Relaxed structures from a DFT study of interstitial H at the coincidence interface of IrAl(110) with Ta-terminated WC-type TaN(0001)

They can include metastable forms and reference structures, such as a clean host or a free molecule. Learned potentials proposed many of the starting structures, and made any amorphous part.

A slab (Al54HIr54N48Ta64), relaxed in r2SCAN with the first 50 atoms held:
221
Lattice="8.9807 4.2335 0 -8.9807 8.4671 0 0 0 34.85" pbc="T T F"
N -1.95 5.707 13.745
N 2.542 7.819 13.743
N -0.244 8.087 13.735
N -3.048 8.346 13.741
N 0.279 0.396 13.771
N 4.77 2.49 13.796
N 1.943 2.751 13.801
N -0.867 3.027 13.798
N 6.431 4.882 13.774
N 3.621 5.139 13.768
N 0.834 5.423 13.755
N -4.744 5.977 13.754
N 5.324 7.54 13.77
N -5.87 8.606 13.757
N 1.433 10.465 13.773
N -1.383 10.711 13.787
Ta 7.754 3.913 15.245
Ta 4.907 4.146 15.25
Ta 2.093 4.402 15.232
Ta -0.686 4.708 15.226
Ta -3.432 4.993 15.222
Ta 3.816 6.78 15.239
Ta 1.089 7.094 15.209
Ta -1.684 7.385 15.189
Ta -4.498 7.653 15.209
Ta -7.346 7.911 15.234
Ta 2.78 9.493 15.228
Ta -0.026 9.739 15.248
Ta 3.264 1.744 15.273
Ta 0.398 1.987 15.285
Ta 6.559 6.486 15.271
Ta -2.857 9.975 15.262
Ir -1.328 6.019 17.545
Ir 1.797 1.844 17.639
Al -2.725 3.888 17.629
Al 6.279 3.965 17.634
Ir 1.757 6.003 17.62
Ir -4.348 6.069 17.555
Al 3.213 8.14 17.605
Al -5.789 8.193 17.612
Al -2.82 8.19 17.594
Al 0.174 8.168 17.595
Ir -4.238 10.334 17.624
Ir -1.291 10.347 17.609
Ir 1.663 10.329 17.58
Al 0.239 12.428 17.623
Ir -1.173 1.817 17.67
Al 0.322 3.906 17.663
Al 3.326 3.947 17.651
Ir 4.801 6.023 17.682
H 0.278 0.414 5.385
Ta 3.286 1.805 6.509
Ta 0.474 2.092 6.513
Ta -2.344 2.339 6.511
Ta 7.747 3.914 6.51
Ta 4.959 4.186 6.51
Ta 2.152 4.447 6.506
Ta -0.651 4.714 6.506
Ta -3.455 4.98 6.502
Ta 3.839 6.833 6.5
Ta 1.036 7.099 6.502
Ta -1.766 7.364 6.497
Ta -4.575 7.627 6.5
Ta -7.364 7.878 6.507
Ta 2.721 9.481 6.504
Ta -0.085 9.742 6.502
Ta -2.892 10.013 6.507
N 0.283 0.398 7.971
N 4.772 2.513 7.983
N 1.968 2.781 7.983
N -0.842 3.046 7.982
N 6.452 4.895 7.983
N 3.65 5.16 7.982
N 0.845 5.423 7.979
N -1.96 5.69 7.976
N -4.764 5.954 7.977
N 5.336 7.539 7.98
N 2.531 7.805 7.977
N -0.274 8.074 7.974
N -3.08 8.336 7.975
N -5.885 8.601 7.978
N 1.412 10.45 7.976
N -1.402 10.716 7.979
Ta 3.28 1.8 9.416
Ta 0.472 2.064 9.416
Ta -2.334 2.327 9.416
Ta 7.771 3.918 9.413
Ta 4.962 4.18 9.417
Ta 2.156 4.444 9.413
Ta -0.649 4.71 9.41
Ta -3.453 4.975 9.406
Ta 3.842 6.826 9.409
Ta 1.037 7.092 9.404
Ta -1.767 7.359 9.401
Ta -4.574 7.623 9.406
Ta -7.383 7.888 9.409
Ta 2.723 9.475 9.407
Ta -0.084 9.742 9.408
Ta -2.892 10.005 9.413
N 0.283 0.394 10.873
N 4.774 2.51 10.875
N 1.964 2.771 10.877
N -0.843 3.036 10.875
N 6.455 4.889 10.877
N 3.648 5.152 10.873
N 0.844 5.419 10.867
N -1.959 5.687 10.861
N -4.762 5.955 10.861
N 5.335 7.536 10.869
N 2.534 7.805 10.862
N -0.269 8.074 10.856
N -3.077 8.337 10.859
N -5.888 8.599 10.866
N 1.413 10.455 10.864
N -1.396 10.717 10.87
Ta 3.278 1.799 12.335
Ta 0.464 2.061 12.339
Ta -2.342 2.325 12.334
Ta 7.767 3.916 12.336
Ta 4.955 4.175 12.337
Ta 2.148 4.438 12.329
Ta -0.653 4.707 12.321
Ta -3.453 4.978 12.317
Ta 3.838 6.826 12.322
Ta 1.041 7.096 12.309
Ta -1.759 7.364 12.303
Ta -4.567 7.629 12.314
Ta -7.38 7.891 12.328
Ta 2.728 9.482 12.317
Ta -0.077 9.747 12.321
Ta -2.888 10.007 12.328
Al -5.768 6.038 19.7
Al -2.776 6.036 19.68
Al 0.229 6.041 19.685
Al 3.242 6.046 19.731
Ir -1.275 8.158 19.735
Ir 1.72 8.159 19.737
Al -2.746 10.283 19.749
Al 0.231 10.278 19.724
Al 0.267 1.816 19.779
Al 3.255 1.818 19.77
Ir -1.245 3.924 19.771
Ir 1.762 3.919 19.798
Ir 4.756 3.924 19.818
Ir 7.74 3.937 19.812
Al 6.251 6.049 19.768
Ir -7.24 8.175 19.785
Ir -4.259 8.169 19.756
Ir 4.725 8.162 19.754
Ir -4.253 6.045 21.842
Ir -1.259 6.046 21.838
Ir -1.248 1.818 21.889
Ir 1.748 1.811 21.89
Al -2.753 3.934 21.869
Al 0.247 3.934 21.881
Al 3.246 3.93 21.896
Al 6.239 3.927 21.9
Ir 1.737 6.048 21.851
Ir 4.735 6.051 21.875
Al -5.743 8.157 21.879
Al -2.754 8.155 21.865
Al 0.237 8.156 21.856
Al 3.23 8.162 21.859
Ir -4.24 10.27 21.883
Ir -1.251 10.268 21.867
Ir 1.737 10.274 21.852
Al 0.248 12.393 21.893
Al 0.247 1.812 24.011
Al 3.241 1.808 24.011
Ir -1.254 3.933 23.967
Ir 1.742 3.931 23.974
Ir 4.737 3.927 23.98
Ir 7.731 3.924 23.979
Al -5.743 6.042 23.989
Al -2.751 6.044 23.984
Al 0.241 6.046 23.986
Al 3.235 6.048 23.995
Al 6.231 6.048 24.006
Ir -7.238 8.156 23.974
Ir -4.246 8.155 23.968
Ir -1.254 8.157 23.96
Ir 1.738 8.162 23.957
Ir 4.732 8.165 23.961
Al -2.747 10.273 24.006
Al 0.245 10.273 23.997
Ir -4.246 6.043 26.04
Ir -1.254 6.045 26.038
Ir 1.739 6.046 26.041
Ir 4.733 6.046 26.046
Ir -1.251 10.274 26.048
Ir 1.741 10.275 26.043
Ir -1.253 1.812 26.05
Ir 1.742 1.81 26.052
Al -2.751 3.929 26.14
Al 0.243 3.93 26.143
Al 3.238 3.929 26.148
Al -5.742 8.158 26.145
Al -2.749 8.158 26.14
Al 0.244 8.159 26.138
Al 3.237 8.162 26.137
Ir -4.245 10.275 26.052
Al 0.246 12.392 26.148
Al 6.232 3.927 26.151
Ir -1.254 3.928 28.124
Ir 1.74 3.928 28.127
Ir 4.733 3.927 28.13
Ir 7.73 3.926 28.13
Ir -7.239 8.158 28.129
Ir -4.244 8.157 28.126
Ir -1.252 8.158 28.123
Ir 1.742 8.16 28.122
Ir 4.733 8.161 28.122
Al 0.245 1.81 28.349
Al -5.742 6.043 28.344
Al -2.749 6.043 28.341
Al 0.244 6.045 28.343
Al 3.236 6.044 28.344
Al 6.23 6.044 28.347
Al 0.246 10.275 28.348
Al 3.238 1.809 28.351
Al -2.747 10.276 28.351

A slab (Al54HIr54N48Ta64), relaxed in r2SCAN with the first 50 atoms held:
221
Lattice="8.9807 4.2335 0 -8.9807 8.4671 0 0 0 34.85" pbc="T T F"
N -1.95 5.707 13.745
N 2.542 7.819 13.743
N -0.244 8.087 13.735
N -3.048 8.346 13.741
N 0.279 0.396 13.771
N 4.77 2.49 13.796
N 1.943 2.751 13.801
N -0.867 3.027 13.798
N 6.431 4.882 13.774
N 3.621 5.139 13.768
N 0.834 5.423 13.755
N -4.744 5.977 13.754
N 5.324 7.54 13.77
N -5.87 8.606 13.757
N 1.433 10.465 13.773
N -1.383 10.711 13.787
Ta 7.754 3.913 15.245
Ta 4.907 4.146 15.25
Ta 2.093 4.402 15.232
Ta -0.686 4.708 15.226
Ta -3.432 4.993 15.222
Ta 3.816 6.78 15.239
Ta 1.089 7.094 15.209
Ta -1.684 7.385 15.189
Ta -4.498 7.653 15.209
Ta -7.346 7.911 15.234
Ta 2.78 9.493 15.228
Ta -0.026 9.739 15.248
Ta 3.264 1.744 15.273
Ta 0.398 1.987 15.285
Ta 6.559 6.486 15.271
Ta -2.857 9.975 15.262
Ir -1.328 6.019 17.545
Ir 1.797 1.844 17.639
Al -2.725 3.888 17.629
Al 6.279 3.965 17.634
Ir 1.757 6.003 17.62
Ir -4.348 6.069 17.555
Al 3.213 8.14 17.605
Al -5.789 8.193 17.612
Al -2.82 8.19 17.594
Al 0.174 8.168 17.595
Ir -4.238 10.334 17.624
Ir -1.291 10.347 17.609
Ir 1.663 10.329 17.58
Al 0.239 12.428 17.623
Ir -1.173 1.817 17.67
Al 0.322 3.906 17.663
Al 3.326 3.947 17.651
Ir 4.801 6.023 17.682
H -4.384 9.282 5.391
Ta 3.279 1.803 6.507
Ta 0.475 2.066 6.512
Ta -2.334 2.334 6.502
Ta 7.76 3.914 6.513
Ta 4.961 4.198 6.515
Ta 2.159 4.443 6.51
Ta -0.646 4.709 6.505
Ta -3.454 4.991 6.504
Ta 3.841 6.837 6.505
Ta 1.042 7.096 6.497
Ta -1.756 7.354 6.503
Ta -4.577 7.635 6.495
Ta -7.401 7.889 6.509
Ta 2.726 9.49 6.5
Ta -0.093 9.74 6.506
Ta -2.899 10.006 6.499
N 0.281 0.397 7.985
N 4.773 2.516 7.983
N 1.963 2.78 7.982
N -0.839 3.04 7.983
N 6.456 4.895 7.987
N 3.65 5.159 7.985
N 0.847 5.422 7.979
N -1.957 5.688 7.978
N -4.766 5.953 7.972
N 5.337 7.542 7.979
N 2.532 7.808 7.976
N -0.273 8.071 7.975
N -3.08 8.337 7.973
N -5.892 8.602 7.977
N 1.407 10.454 7.978
N -1.396 10.72 7.978
Ta 3.279 1.802 9.413
Ta 0.472 2.064 9.418
Ta -2.334 2.328 9.414
Ta 7.77 3.917 9.417
Ta 4.962 4.179 9.418
Ta 2.156 4.444 9.414
Ta -0.648 4.708 9.41
Ta -3.453 4.975 9.406
Ta 3.843 6.827 9.41
Ta 1.039 7.092 9.403
Ta -1.768 7.359 9.402
Ta -4.575 7.624 9.402
Ta -7.382 7.888 9.412
Ta 2.722 9.476 9.405
Ta -0.084 9.741 9.408
Ta -2.892 10.005 9.409
N 0.283 0.394 10.877
N 4.774 2.509 10.874
N 1.964 2.771 10.878
N -0.843 3.036 10.876
N 6.455 4.889 10.879
N 3.648 5.153 10.874
N 0.844 5.419 10.866
N -1.959 5.686 10.861
N -4.762 5.956 10.86
N 5.335 7.536 10.869
N 2.534 7.805 10.861
N -0.269 8.073 10.857
N -3.078 8.338 10.858
N -5.887 8.599 10.866
N 1.413 10.454 10.865
N -1.397 10.716 10.871
Ta 3.279 1.799 12.335
Ta 0.464 2.061 12.34
Ta -2.342 2.325 12.334
Ta 7.767 3.916 12.337
Ta 4.955 4.175 12.337
Ta 2.148 4.438 12.328
Ta -0.653 4.707 12.321
Ta -3.453 4.978 12.316
Ta 3.838 6.826 12.322
Ta 1.041 7.096 12.309
Ta -1.759 7.364 12.303
Ta -4.567 7.629 12.312
Ta -7.38 7.891 12.328
Ta 2.728 9.482 12.316
Ta -0.077 9.747 12.321
Ta -2.888 10.007 12.328
Al -5.768 6.037 19.7
Al -2.776 6.035 19.68
Al 0.229 6.04 19.684
Al 3.242 6.046 19.73
Ir -1.275 8.157 19.735
Ir 1.72 8.159 19.737
Al -2.746 10.282 19.748
Al 0.231 10.277 19.723
Al 0.266 1.815 19.779
Al 3.255 1.817 19.769
Ir -1.245 3.923 19.771
Ir 1.762 3.918 19.798
Ir 4.756 3.924 19.818
Ir 7.74 3.936 19.812
Al 6.251 6.048 19.768
Ir -7.241 8.174 19.785
Ir -4.259 8.168 19.756
Ir 4.725 8.161 19.754
Ir -4.253 6.044 21.842
Ir -1.259 6.044 21.838
Ir -1.248 1.816 21.889
Ir 1.748 1.809 21.89
Al -2.753 3.932 21.869
Al 0.247 3.932 21.881
Al 3.246 3.929 21.895
Al 6.239 3.926 21.9
Ir 1.737 6.046 21.851
Ir 4.735 6.05 21.875
Al -5.743 8.155 21.879
Al -2.754 8.153 21.865
Al 0.237 8.155 21.856
Al 3.23 8.161 21.859
Ir -4.24 10.268 21.883
Ir -1.252 10.267 21.867
Ir 1.737 10.273 21.852
Al 0.248 12.391 21.893
Al 0.246 1.809 24.011
Al 3.241 1.806 24.011
Ir -1.254 3.93 23.967
Ir 1.742 3.929 23.973
Ir 4.737 3.925 23.98
Ir 7.73 3.922 23.979
Al -5.744 6.039 23.989
Al -2.751 6.042 23.984
Al 0.241 6.044 23.986
Al 3.234 6.045 23.994
Al 6.23 6.045 24.005
Ir -7.239 8.153 23.974
Ir -4.246 8.153 23.968
Ir -1.254 8.155 23.96
Ir 1.738 8.159 23.957
Ir 4.732 8.163 23.961
Al -2.747 10.27 24.005
Al 0.245 10.271 23.997
Ir -1.253 1.808 26.05
Ir -4.247 6.04 26.039
Ir -1.254 6.042 26.038
Ir 1.739 6.043 26.04
Ir 4.732 6.043 26.046
Ir -1.252 10.271 26.047
Ir 1.741 10.272 26.043
Ir 1.742 1.807 26.052
Al -2.751 3.926 26.14
Al 0.243 3.927 26.143
Al 3.237 3.925 26.148
Al -5.742 8.155 26.146
Al -2.749 8.155 26.14
Al 0.243 8.156 26.138
Al 3.236 8.158 26.137
Ir -4.245 10.272 26.052
Al 0.245 12.389 26.149
Al 6.232 3.924 26.151
Ir -1.254 3.924 28.125
Ir 1.739 3.924 28.127
Ir 4.733 3.923 28.13
Ir 7.729 3.923 28.13
Ir -7.239 8.154 28.129
Ir -4.245 8.154 28.127
Ir -1.253 8.155 28.123
Ir 1.742 8.157 28.122
Ir 4.733 8.157 28.123
Al 0.244 1.807 28.349
Al -5.742 6.039 28.344
Al -2.75 6.039 28.341
Al 0.243 6.041 28.343
Al 3.236 6.041 28.345
Al 6.23 6.041 28.348
Al 0.245 10.271 28.348
Al 3.238 1.805 28.351
Al -2.748 10.273 28.351

A slab (Al54HIr54N48Ta64), relaxed in r2SCAN with the first 50 atoms held:
221
Lattice="8.9807 4.2335 0 -8.9807 8.4671 0 0 0 34.85" pbc="T T F"
N -1.95 5.707 13.745
N 2.542 7.819 13.743
N -0.244 8.087 13.735
N -3.048 8.346 13.741
N 0.279 0.396 13.771
N 4.77 2.49 13.796
N 1.943 2.751 13.801
N -0.867 3.027 13.798
N 6.431 4.882 13.774
N 3.621 5.139 13.768
N 0.834 5.423 13.755
N -4.744 5.977 13.754
N 5.324 7.54 13.77
N -5.87 8.606 13.757
N 1.433 10.465 13.773
N -1.383 10.711 13.787
Ta 7.754 3.913 15.245
Ta 4.907 4.146 15.25
Ta 2.093 4.402 15.232
Ta -0.686 4.708 15.226
Ta -3.432 4.993 15.222
Ta 3.816 6.78 15.239
Ta 1.089 7.094 15.209
Ta -1.684 7.385 15.189
Ta -4.498 7.653 15.209
Ta -7.346 7.911 15.234
Ta 2.78 9.493 15.228
Ta -0.026 9.739 15.248
Ta 3.264 1.744 15.273
Ta 0.398 1.987 15.285
Ta 6.559 6.486 15.271
Ta -2.857 9.975 15.262
Ir -1.328 6.019 17.545
Ir 1.797 1.844 17.639
Al -2.725 3.888 17.629
Al 6.279 3.965 17.634
Ir 1.757 6.003 17.62
Ir -4.348 6.069 17.555
Al 3.213 8.14 17.605
Al -5.789 8.193 17.612
Al -2.82 8.19 17.594
Al 0.174 8.168 17.595
Ir -4.238 10.334 17.624
Ir -1.291 10.347 17.609
Ir 1.663 10.329 17.58
Al 0.239 12.428 17.623
Ir -1.173 1.817 17.67
Al 0.322 3.906 17.663
Al 3.326 3.947 17.651
Ir 4.801 6.023 17.682
Ta 3.279 1.807 6.509
Ta 0.472 2.071 6.51
Ta -2.334 2.334 6.508
Ta 7.769 3.925 6.51
Ta 4.963 4.188 6.51
Ta 2.157 4.451 6.507
Ta -0.649 4.716 6.504
Ta -3.456 4.981 6.502
Ta 3.841 6.833 6.505
Ta 1.035 7.098 6.501
Ta -1.772 7.364 6.5
Ta -4.579 7.629 6.502
Ta -7.386 7.894 6.507
Ta 2.719 9.481 6.502
Ta -0.088 9.746 6.503
Ta -2.895 10.011 6.506
N 0.283 0.398 7.984
N 4.774 2.515 7.984
N 1.967 2.778 7.985
N -0.839 3.041 7.984
N 6.457 4.895 7.986
N 3.651 5.159 7.983
N 0.845 5.423 7.979
N -1.96 5.689 7.976
N -4.766 5.955 7.976
N 5.336 7.54 7.98
N 2.531 7.806 7.977
N -0.275 8.072 7.975
N -3.082 8.338 7.976
N -5.89 8.602 7.981
N 1.408 10.454 7.978
N -1.399 10.719 7.981
Ta 3.28 1.801 9.416
Ta 0.472 2.064 9.418
Ta -2.334 2.328 9.415
Ta 7.771 3.918 9.416
Ta 4.963 4.18 9.416
Ta 2.157 4.444 9.413
Ta -0.649 4.709 9.409
Ta -3.453 4.975 9.406
Ta 3.842 6.826 9.409
Ta 1.038 7.092 9.403
Ta -1.768 7.358 9.401
Ta -4.575 7.624 9.405
Ta -7.383 7.888 9.412
Ta 2.722 9.475 9.405
Ta -0.084 9.741 9.408
Ta -2.892 10.005 9.412
N 0.283 0.394 10.876
N 4.774 2.51 10.876
N 1.964 2.772 10.877
N -0.843 3.036 10.876
N 6.455 4.889 10.878
N 3.649 5.152 10.874
N 0.844 5.419 10.866
N -1.959 5.687 10.861
N -4.762 5.955 10.861
N 5.335 7.536 10.87
N 2.534 7.805 10.862
N -0.269 8.073 10.857
N -3.077 8.337 10.859
N -5.888 8.599 10.868
N 1.413 10.454 10.865
N -1.396 10.717 10.871
Ta 3.278 1.799 12.335
Ta 0.464 2.061 12.34
Ta -2.342 2.325 12.334
Ta 7.767 3.916 12.336
Ta 4.955 4.175 12.337
Ta 2.148 4.439 12.328
Ta -0.653 4.707 12.321
Ta -3.453 4.978 12.316
Ta 3.838 6.826 12.322
Ta 1.041 7.096 12.309
Ta -1.759 7.364 12.303
Ta -4.567 7.629 12.313
Ta -7.38 7.891 12.328
Ta 2.728 9.482 12.316
Ta -0.077 9.747 12.321
Ta -2.888 10.007 12.328
Al -5.768 6.037 19.7
Al -2.776 6.035 19.68
Al 0.23 6.04 19.685
Al 3.242 6.045 19.731
Ir -1.275 8.157 19.735
Ir 1.72 8.159 19.738
Al -2.746 10.283 19.749
Al 0.231 10.277 19.724
Al 0.266 1.815 19.78
Al 3.255 1.817 19.769
Ir -1.245 3.923 19.772
Ir 1.762 3.918 19.798
Ir 4.756 3.924 19.818
Ir 7.74 3.936 19.812
Al 6.25 6.048 19.768
Ir -7.24 8.174 19.785
Ir -4.259 8.168 19.756
Ir 4.725 8.161 19.754
Ir -4.253 6.043 21.843
Ir -1.26 6.044 21.84
Ir -1.249 1.817 21.89
Ir 1.747 1.809 21.891
Al -2.754 3.932 21.869
Al 0.246 3.933 21.882
Al 3.246 3.929 21.895
Al 6.239 3.925 21.9
Ir 1.736 6.047 21.853
Ir 4.734 6.049 21.875
Al -5.742 8.156 21.879
Al -2.753 8.153 21.865
Al 0.237 8.155 21.858
Al 3.23 8.16 21.86
Ir -4.24 10.268 21.882
Ir -1.25 10.267 21.868
Ir 1.738 10.273 21.853
Al 0.248 12.391 21.893
Al 0.246 1.81 24.011
Al 3.241 1.809 24.009
Ir -1.256 3.93 23.969
Ir 1.739 3.93 23.975
Ir 4.737 3.924 23.972
Ir 7.733 3.921 23.981
Al -5.742 6.039 23.988
Al -2.752 6.042 23.984
Al 0.239 6.045 23.989
Al 3.235 6.044 23.997
Al 6.229 6.043 24.007
Ir -7.237 8.155 23.975
Ir -4.245 8.158 23.969
Ir -1.253 8.157 23.962
Ir 1.738 8.158 23.961
Ir 4.731 8.156 23.965
Al -2.746 10.273 24.004
Al 0.248 10.271 23.998
Ir -4.247 6.04 26.035
Ir -1.257 6.046 26.043
Ir 1.737 6.041 26.046
Ir 1.745 10.271 26.047
Ir -1.252 1.805 26.055
Ir 1.741 1.812 26.055
Al -2.758 3.92 26.138
Al 0.233 3.929 26.141
Ir 4.733 6.004 26.053
Al -5.736 8.159 26.142
Al -2.755 8.159 26.139
Al 0.245 8.157 26.142
Al 3.244 8.151 26.136
Ir -4.245 10.299 26.053
Ir -1.249 10.274 26.05
Al 0.255 12.389 26.147
Al 3.217 3.926 26.154
Al 6.253 3.923 26.156
Ir -1.267 3.926 28.126
Ir 1.708 3.93 28.127
Ir 7.758 3.92 28.131
Ir -7.224 8.16 28.131
Ir -4.247 8.165 28.121
Ir -1.261 8.165 28.125
Ir 1.751 8.154 28.123
Ir 4.734 8.161 28.12
Ir 4.735 3.941 28.204
Al 0.242 1.81 28.348
Al 3.246 1.813 28.332
Al -2.759 6.045 28.347
Al 3.248 6.044 28.346
Al 0.226 6.053 28.34
Al -2.759 10.277 28.329
Al 0.266 10.267 28.346
Al -5.732 6.042 28.35
Al 6.221 6.045 28.351
H 4.737 3.624 29.779

A slab (Al54HIr54N48Ta64), relaxed in r2SCAN with the first 50 atoms held:
221
Lattice="8.9807 4.2335 0 -8.9807 8.4671 0 0 0 34.85" pbc="T T F"
N -1.95 5.707 13.745
N 2.542 7.819 13.743
N -0.244 8.087 13.735
N -3.048 8.346 13.741
N 0.279 0.396 13.771
N 4.77 2.49 13.796
N 1.943 2.751 13.801
N -0.867 3.027 13.798
N 6.431 4.882 13.774
N 3.621 5.139 13.768
N 0.834 5.423 13.755
N -4.744 5.977 13.754
N 5.324 7.54 13.77
N -5.87 8.606 13.757
N 1.433 10.465 13.773
N -1.383 10.711 13.787
Ta 7.754 3.913 15.245
Ta 4.907 4.146 15.25
Ta 2.093 4.402 15.232
Ta -0.686 4.708 15.226
Ta -3.432 4.993 15.222
Ta 3.816 6.78 15.239
Ta 1.089 7.094 15.209
Ta -1.684 7.385 15.189
Ta -4.498 7.653 15.209
Ta -7.346 7.911 15.234
Ta 2.78 9.493 15.228
Ta -0.026 9.739 15.248
Ta 3.264 1.744 15.273
Ta 0.398 1.987 15.285
Ta 6.559 6.486 15.271
Ta -2.857 9.975 15.262
Ir -1.328 6.019 17.545
Ir 1.797 1.844 17.639
Al -2.725 3.888 17.629
Al 6.279 3.965 17.634
Ir 1.757 6.003 17.62
Ir -4.348 6.069 17.555
Al 3.213 8.14 17.605
Al -5.789 8.193 17.612
Al -2.82 8.19 17.594
Al 0.174 8.168 17.595
Ir -4.238 10.334 17.624
Ir -1.291 10.347 17.609
Ir 1.663 10.329 17.58
Al 0.239 12.428 17.623
Ir -1.173 1.817 17.67
Al 0.322 3.906 17.663
Al 3.326 3.947 17.651
Ir 4.801 6.023 17.682
Ta 3.279 1.808 6.509
Ta 0.472 2.071 6.51
Ta -2.334 2.334 6.508
Ta 7.769 3.925 6.509
Ta 4.963 4.188 6.51
Ta 2.157 4.451 6.507
Ta -0.649 4.716 6.504
Ta -3.455 4.981 6.502
Ta 3.841 6.833 6.505
Ta 1.035 7.098 6.501
Ta -1.772 7.364 6.5
Ta -4.579 7.629 6.502
Ta -7.386 7.894 6.507
Ta 2.719 9.481 6.502
Ta -0.088 9.747 6.503
Ta -2.895 10.011 6.506
N 0.283 0.398 7.984
N 4.774 2.515 7.984
N 1.967 2.778 7.985
N -0.839 3.042 7.984
N 6.457 4.895 7.985
N 3.651 5.159 7.983
N 0.846 5.423 7.979
N -1.96 5.689 7.976
N -4.766 5.955 7.976
N 5.336 7.54 7.98
N 2.531 7.806 7.976
N -0.275 8.072 7.974
N -3.082 8.338 7.976
N -5.89 8.602 7.98
N 1.408 10.454 7.978
N -1.399 10.719 7.981
Ta 3.28 1.801 9.415
Ta 0.473 2.064 9.418
Ta -2.334 2.328 9.415
Ta 7.771 3.918 9.416
Ta 4.963 4.18 9.416
Ta 2.157 4.444 9.413
Ta -0.648 4.709 9.408
Ta -3.453 4.975 9.405
Ta 3.842 6.826 9.409
Ta 1.038 7.092 9.403
Ta -1.768 7.358 9.401
Ta -4.575 7.624 9.405
Ta -7.383 7.888 9.412
Ta 2.722 9.475 9.405
Ta -0.084 9.741 9.408
Ta -2.892 10.005 9.411
N 0.283 0.394 10.876
N 4.774 2.51 10.875
N 1.964 2.772 10.877
N -0.843 3.036 10.876
N 6.455 4.889 10.878
N 3.649 5.152 10.874
N 0.844 5.419 10.866
N -1.959 5.687 10.861
N -4.762 5.955 10.861
N 5.335 7.536 10.869
N 2.534 7.805 10.861
N -0.269 8.073 10.857
N -3.077 8.337 10.859
N -5.888 8.599 10.867
N 1.413 10.454 10.865
N -1.396 10.717 10.87
Ta 3.279 1.799 12.335
Ta 0.464 2.061 12.34
Ta -2.342 2.325 12.334
Ta 7.767 3.916 12.336
Ta 4.955 4.175 12.337
Ta 2.148 4.439 12.328
Ta -0.653 4.707 12.321
Ta -3.453 4.978 12.316
Ta 3.838 6.826 12.322
Ta 1.041 7.096 12.309
Ta -1.759 7.364 12.303
Ta -4.567 7.629 12.313
Ta -7.38 7.891 12.328
Ta 2.728 9.482 12.316
Ta -0.077 9.747 12.321
Ta -2.888 10.007 12.328
Al -5.768 6.037 19.7
Al -2.776 6.035 19.68
Al 0.229 6.04 19.685
Al 3.242 6.046 19.731
Ir -1.275 8.158 19.736
Ir 1.72 8.159 19.738
Al -2.746 10.283 19.749
Al 0.231 10.277 19.724
Al 0.267 1.815 19.779
Al 3.255 1.817 19.77
Ir -1.245 3.923 19.772
Ir 1.762 3.918 19.798
Ir 4.756 3.924 19.818
Ir 7.74 3.936 19.812
Al 6.251 6.048 19.768
Ir -7.24 8.174 19.785
Ir -4.259 8.168 19.757
Ir 4.726 8.161 19.755
Ir -4.252 6.044 21.844
Ir -1.259 6.045 21.84
Ir -1.248 1.816 21.89
Ir 1.748 1.809 21.891
Al -2.753 3.932 21.869
Al 0.247 3.932 21.881
Al 3.246 3.929 21.895
Al 6.239 3.926 21.9
Ir 1.736 6.047 21.852
Ir 4.735 6.05 21.876
Al -5.743 8.156 21.88
Al -2.754 8.154 21.866
Al 0.237 8.155 21.857
Al 3.23 8.16 21.859
Ir -4.24 10.269 21.885
Ir -1.251 10.268 21.869
Ir 1.737 10.273 21.853
Al 0.248 12.391 21.892
Al 0.248 1.809 24.012
Al 3.24 1.806 24.012
Ir -1.252 3.928 23.969
Ir 1.743 3.929 23.974
Ir 4.738 3.926 23.982
Ir 7.73 3.922 23.981
Al -5.744 6.04 23.99
Al -2.751 6.042 23.985
Al 0.242 6.044 23.987
Al 3.235 6.045 23.995
Al 6.231 6.045 24.007
Ir -7.239 8.154 23.976
Ir -4.247 8.156 23.97
Ir -1.254 8.158 23.963
Ir 1.739 8.159 23.959
Ir 4.732 8.161 23.963
Al -2.747 10.271 24.007
Al 0.245 10.271 23.998
Ir -4.248 6.041 26.038
Ir -1.25 6.043 26.037
Ir 1.743 6.042 26.045
Ir 1.74 10.273 26.048
Ir -1.253 1.802 26.058
Ir 1.741 1.807 26.059
Al -2.749 3.935 26.138
Al 0.249 3.927 26.142
Al 3.239 3.927 26.143
Ir 4.736 6.038 26.055
Al -2.751 8.15 26.142
Al -5.747 8.155 26.144
Al 0.245 8.157 26.137
Al 3.237 8.159 26.135
Ir -4.246 10.28 26.06
Ir -1.253 10.278 26.056
Al 0.245 12.39 26.144
Al 6.232 3.921 26.151
Ir -1.239 3.934 28.122
Ir 1.761 3.924 28.128
Ir -4.259 8.144 28.125
Ir -1.249 8.146 28.124
Ir -7.259 8.156 28.13
Ir 1.742 8.157 28.123
Ir 4.73 8.167 28.122
Ir 4.763 3.915 28.174
Ir 7.701 3.911 28.174
Al -5.751 6.039 28.349
Al -2.749 6.039 28.348
Al 0.252 6.042 28.344
Al 6.233 6.111 28.3
Al -2.751 10.215 28.323
Al 0.239 1.81 28.357
Al 3.243 1.801 28.361
Al 3.244 6.045 28.355
Al 0.239 10.266 28.362
H 6.235 4.215 29.226
